Relaxed crystal structures

RbGeI3 (Pm-3m), relaxed in HSEsol:
{"group": "Pm-3m", "cell": {"a": 5.831}, "sites": [["Rb", "1a", 0, 0, 0], ["Ge", "1b", 0.5, 0.5, 0.5], ["I", "3c", 0, 0.5, 0.5]]}

CsRbSn2I6 (Fm-3m), relaxed in HSEsol:
{"group": "Fm-3m", "cell": {"a": 12.309}, "sites": [["Cs", "4a", 0, 0, 0], ["Rb", "4b", 0.5, 0.5, 0.5], ["Sn", "8c", 0.25, 0.25, 0.25], ["I", "24d", 0, 0.25, 0.25]]}

CsRbPb2I6 (Fm-3m), relaxed in HSEsol:
{"group": "Fm-3m", "cell": {"a": 12.51}, "sites": [["Cs", "4a", 0, 0, 0], ["Rb", "4b", 0.5, 0.5, 0.5], ["Pb", "8c", 0.25, 0.25, 0.25], ["I", "24d", 0, 0.25, 0.25]]}

RbAuI3 (I4/mmm), relaxed in HSEsol:
{"group": "I4/mmm", "cell": {"a": 8.162, "c": 11.987}, "sites": [["Rb", "4d", 0, 0.5, 0.25], ["Au", "2a", 0, 0, 0], ["Au", "2b", 0, 0, 0.5], ["I", "8h", 0.2291, 0.2291, 0], ["I", "4e", 0, 0, 0.2841]]}

Rb2ThI6 (Fm-3m), relaxed in HSEsol:
{"group": "Fm-3m", "cell": {"a": 11.902}, "sites": [["Rb", "8c", 0.25, 0.25, 0.25], ["Th", "4a", 0, 0, 0], ["I", "24e", 0.2549, 0, 0]]}

CsRbSn2I6 (Imm2), relaxed in HSEsol:
{"group": "Imm2", "cell": {"a": 8.532, "b": 12.024, "c": 8.867}, "sites": [["Rb", "2a", 0, 0, 0.52], ["Cs", "2b", 0, 0.5, 0.4934], ["Sn", "4d", 0, 0.2533, 0.0183], ["I", "2a", 0, 0, 0.1079], ["I", "2b", 0, 0.5, 0.9196], ["I", "8e", 0.2529, 0.3002, 0.2417]]}

CsRbSn2I6 (Pm), relaxed in HSEsol:
{"group": "Pm", "cell": {"a": 9.489, "b": 4.683, "c": 10.192, "beta": 99.2}, "sites": [["Rb", "1a", 0.329, 0, 0.72], ["Cs", "1b", 0.6344, 0.5, 0.2969], ["Sn", "1b", 0.1451, 0.5, 0.1611], ["Sn", "1a", 0.8191, 0, 0.8586], ["I", "1b", 0.0431, 0.5, 0.817], ["I", "1a", 0.9239, 0, 0.2016], ["I", "1a", 0.3477, 0, 0.0996], ["I", "1b", 0.612, 0.5, 0.9122], ["I", "1b", 0.2789, 0.5, 0.4404], ["I", "1a", 0.6763, 0, 0.5847]]}
